Relaxed structures: Pmmn Cu3Al(100) on R-3m As(0001)

4 cells of Cu3Al(100) on 7 of As(0001), with [012] along [41-50]; the film is strained by −2.3% and −4.1% in the plane and +1.7% along its normal. The learned potential PET-MAD placed the film on the substrate, for up to three pairs of terminations. DFT then relaxed up to 6 Å on each side of the interface, with the rest of the substrate held and the rest of the film rigid, and the same atoms of each slab alone.

The interface (24 Al, 56 As and 72 Cu atoms), relaxed in r2SCAN+rVV10:
152
Lattice="-1.8827 9.7827 0 -7.5307 -6.5218 0 0 0 38.4" pbc="T T F"
As -7.526 -6.519 6.789
As -5.643 -3.258 6.789
As -7.526 0.003 6.789
As -3.76 0.003 6.789
As -5.643 3.264 6.789
As -1.878 3.264 6.789
As -3.76 6.525 6.789
As -7.527 -2.171 8.083
As -3.761 -2.171 8.083
As -5.644 1.09 8.083
As -1.879 1.09 8.083
As -7.527 4.351 8.083
As -3.761 4.351 8.083
As -1.879 7.612 8.083
As -7.53 -4.348 10.381
As -5.647 -1.087 10.381
As -1.882 -1.087 10.381
As -7.53 2.174 10.381
As -3.765 2.174 10.381
As -5.647 5.435 10.381
As -1.882 5.435 10.381
As -5.648 -3.261 11.661
As -7.531 0 11.661
As -3.765 0 11.661
As 0 0 11.661
As -5.648 3.261 11.661
As -1.883 3.261 11.661
As -3.765 6.522 11.661
As -7.531 -2.174 13.952
As -3.765 -2.174 13.952
As -5.648 1.087 13.952
As -1.883 1.087 13.952
As -7.531 4.348 13.952
As -3.765 4.348 13.952
As -1.883 7.609 13.952
As -7.528 -4.347 15.24
As -5.668 -1.078 15.243
As -1.893 -1.087 15.233
As -7.529 2.17 15.228
As -3.779 2.158 15.241
As -5.649 5.426 15.236
As -1.895 5.444 15.235
As -5.605 -3.188 17.391
As -7.534 -0.007 17.37
As -3.751 -0.008 17.42
As -5.651 3.224 17.35
As -1.886 3.236 17.376
As -9.338 3.274 17.385
As -3.735 6.517 17.424
As -1.843 1.074 18.643
As -7.553 -2.183 18.655
As -3.788 4.316 18.668
As -7.468 4.407 18.672
As -3.71 -2.17 18.827
As -5.691 1.063 18.765
As -1.878 7.639 18.761
Cu -6.815 4.851 20.945
Cu -7.771 -1.686 20.958
Cu -3.516 -0.872 21.023
Cu -5.872 -0.06 20.979
Cu -8.236 0.78 20.981
Cu -1.644 0.772 20.969
Cu -6.36 2.377 20.958
Cu -4.453 4.035 20.951
Cu -4.947 6.455 21.005
Cu -3.066 8.115 21.007
Cu -7.3 -4.127 21.068
Al -5.436 -2.487 21.091
Al -4.001 1.6 21.11
Al -8.698 3.22 21.095
Cu -2.109 3.208 21.108
Al -2.562 5.668 21.108
Cu -4.461 -3.596 23.137
Al -7.285 -0.342 23.107
Cu -0.697 -0.339 23.148
Al -5.865 3.731 23.082
Cu -3.985 5.351 23.143
Cu -6.313 -5.217 23.173
Cu -6.829 -2.776 23.171
Al -2.567 -1.973 23.153
Cu -4.917 -1.144 23.164
Cu -3.04 0.482 23.151
Cu -5.408 1.279 23.153
Cu -7.757 2.103 23.152
Al -1.161 2.097 23.177
Cu -3.525 2.941 23.194
Cu -1.631 4.559 23.182
Cu -2.099 7.027 23.176
Cu -7.279 -4.123 25.271
Al -5.399 -2.502 25.269
Cu -7.752 -1.688 25.298
Cu -3.51 -0.863 25.268
Cu -5.872 -0.047 25.266
Cu -8.212 0.762 25.27
Cu -1.636 0.754 25.298
Al -3.989 1.576 25.268
Cu -6.342 2.391 25.262
Al -8.696 3.204 25.269
Cu -2.095 3.209 25.273
Cu -4.462 4.033 25.281
Cu -6.799 4.842 25.269
Al -2.577 5.655 25.269
Cu -4.93 6.462 25.27
Cu -3.046 8.11 25.277
Cu -6.34 -5.215 27.403
Cu -4.461 -3.589 27.403
Cu -6.812 -2.774 27.402
Al -2.573 -1.951 27.401
Cu -4.928 -1.139 27.403
Al -7.28 -0.321 27.401
Cu -0.693 -0.328 27.402
Cu -3.049 0.487 27.403
Cu -5.4 1.302 27.402
Cu -7.756 2.117 27.403
Al -1.161 2.125 27.401
Cu -3.516 2.937 27.403
Al -5.868 3.755 27.401
Cu -1.637 4.563 27.403
Cu -3.988 5.379 27.402
Cu -2.104 7.013 27.403
Cu -7.293 -4.132 29.509
Al -5.401 -2.51 29.515
Cu -7.753 -1.685 29.506
Cu -3.511 -0.877 29.509
Cu -5.88 -0.056 29.509
Cu -8.217 0.753 29.509
Cu -1.634 0.761 29.506
Al -3.989 1.566 29.515
Cu -6.341 2.391 29.506
Al -8.696 3.196 29.515
Cu -2.099 3.199 29.509
Cu -4.469 4.021 29.509
Cu -6.805 4.829 29.509
Al -2.577 5.642 29.515
Cu -4.929 6.467 29.506
Cu -3.056 8.097 29.509
Cu -6.343 -5.212 31.623
Cu -4.463 -3.58 31.632
Cu -6.812 -2.766 31.63
Cu -4.931 -1.135 31.623
Cu -0.693 -0.32 31.63
Cu -3.051 0.496 31.632
Cu -5.4 1.311 31.63
Cu -7.758 2.126 31.632
Cu -3.519 2.941 31.623
Cu -1.639 4.572 31.632
Cu -3.988 5.387 31.63
Cu -2.107 7.017 31.623
Al -2.578 -1.951 31.737
Al -7.285 -0.321 31.737
Al -1.166 2.125 31.737
Al -5.873 3.756 31.737

The strained slab of Pmmn Cu3Al(100) alone (24 Al and 72 Cu atoms), relaxed in r2SCAN+rVV10:
96
Lattice="-1.8827 9.7827 0 -7.5307 -6.5218 0 0 0 24" pbc="T T F"
Al -5.395 -2.506 6.566
Al -3.983 1.57 6.566
Al -8.69 3.2 6.566
Al -2.571 5.646 6.566
Cu -7.285 -4.142 6.694
Cu -7.75 -1.696 6.689
Cu -3.51 -0.884 6.693
Cu -5.873 -0.066 6.694
Cu -8.217 0.747 6.693
Cu -1.632 0.75 6.689
Cu -6.338 2.38 6.689
Cu -2.098 3.192 6.693
Cu -4.461 4.011 6.694
Cu -6.805 4.823 6.694
Cu -4.926 6.456 6.689
Cu -3.049 8.087 6.694
Cu -6.331 -5.204 8.827
Cu -4.461 -3.565 8.803
Cu -6.786 -2.76 8.803
Al -2.562 -1.935 8.814
Cu -4.919 -1.128 8.826
Al -7.269 -0.304 8.814
Cu -0.667 -0.314 8.803
Cu -3.049 0.511 8.803
Cu -5.374 1.316 8.803
Cu -7.756 2.141 8.803
Al -1.15 2.141 8.814
Cu -3.507 2.948 8.826
Al -5.857 3.772 8.814
Cu -1.637 4.587 8.804
Cu -3.962 5.392 8.803
Cu -2.095 7.024 8.826
Cu -7.268 -4.096 10.923
Al -5.384 -2.472 10.933
Cu -7.74 -1.664 10.926
Cu -3.497 -0.837 10.924
Cu -5.855 -0.02 10.924
Cu -8.204 0.793 10.924
Cu -1.622 0.782 10.926
Al -3.972 1.605 10.933
Cu -6.328 2.412 10.926
Al -8.679 3.235 10.933
Cu -2.085 3.239 10.924
Cu -4.443 4.056 10.924
Cu -6.792 4.87 10.924
Al -2.56 5.681 10.933
Cu -4.916 6.489 10.926
Cu -3.031 8.132 10.924
Cu -6.328 -5.196 13.057
Cu -4.449 -3.57 13.057
Cu -6.8 -2.755 13.056
Al -2.561 -1.932 13.055
Cu -4.916 -1.12 13.057
Al -7.268 -0.302 13.055
Cu -0.681 -0.309 13.056
Cu -3.037 0.506 13.057
Cu -5.388 1.321 13.056
Cu -7.744 2.136 13.057
Al -1.149 2.144 13.055
Cu -3.504 2.956 13.057
Al -5.856 3.774 13.055
Cu -1.625 4.582 13.057
Cu -3.976 5.398 13.056
Cu -2.092 7.032 13.057
Cu -7.28 -4.113 15.162
Al -5.389 -2.491 15.168
Cu -7.741 -1.666 15.16
Cu -3.498 -0.858 15.163
Cu -5.868 -0.037 15.162
Cu -8.205 0.772 15.163
Cu -1.622 0.78 15.16
Al -3.977 1.585 15.168
Cu -6.329 2.41 15.16
Al -8.684 3.215 15.168
Cu -2.087 3.218 15.163
Cu -4.456 4.04 15.162
Cu -6.793 4.848 15.163
Al -2.565 5.661 15.168
Cu -4.917 6.486 15.16
Cu -3.044 8.116 15.162
Cu -6.331 -5.192 17.276
Cu -4.451 -3.561 17.286
Cu -6.8 -2.747 17.284
Cu -4.919 -1.116 17.276
Cu -0.681 -0.301 17.284
Cu -3.039 0.515 17.286
Cu -5.388 1.33 17.284
Cu -7.746 2.145 17.286
Cu -3.507 2.96 17.276
Cu -1.627 4.591 17.286
Cu -3.975 5.406 17.284
Cu -2.095 7.036 17.276
Al -2.566 -1.932 17.391
Al -7.273 -0.302 17.391
Al -1.154 2.144 17.391
Al -5.861 3.775 17.391
